Relaxed crystal structures

YAlO3 (R-3c), relaxed in r2SCAN:
{"group": "R-3c", "cell": {"a": 5.26, "c": 12.639}, "sites": [["Y", "6a", 0, 0, 0.25], ["Al", "6b", 0, 0, 0], ["O", "18e", 0.4264, 0, 0.25]]}

YAlO3 (Imma), relaxed in r2SCAN:
{"group": "Imma", "cell": {"a": 5.203, "b": 7.417, "c": 5.243}, "sites": [["Y", "4e", 0, 0.25, 0.5129], ["Al", "4a", 0, 0, 0], ["O", "4e", 0, 0.25, 0.0879], ["O", "8g", 0.25, 0.9517, 0.25]]}

Y2Be2O5 (C2/c), relaxed in r2SCAN:
{"group": "C2/c", "cell": {"a": 7.468, "b": 7.012, "c": 7.021, "beta": 91.96}, "sites": [["Y", "8f", 0.2617, 0.9541, 0.184], ["Be", "8f", 0.0291, 0.225, 0.027], ["O", "4a", 0, 0, 0], ["O", "4c", 0.25, 0.25, 0], ["O", "4e", 0, 0.2712, 0.25], ["O", "8f", 0.883, 0.3461, 0.9052]]}

YAlO3 (Pnma), relaxed in SCAN:
{"group": "Pbnm", "cell": {"a": 5.172, "b": 5.318, "c": 7.363}, "sites": [["Y", "4c", 0.9883, 0.0528, 0.25], ["Al", "4b", 0.5, 0, 0], ["O", "4c", 0.0829, 0.4789, 0.25], ["O", "8d", 0.7059, 0.2937, 0.0437]]}
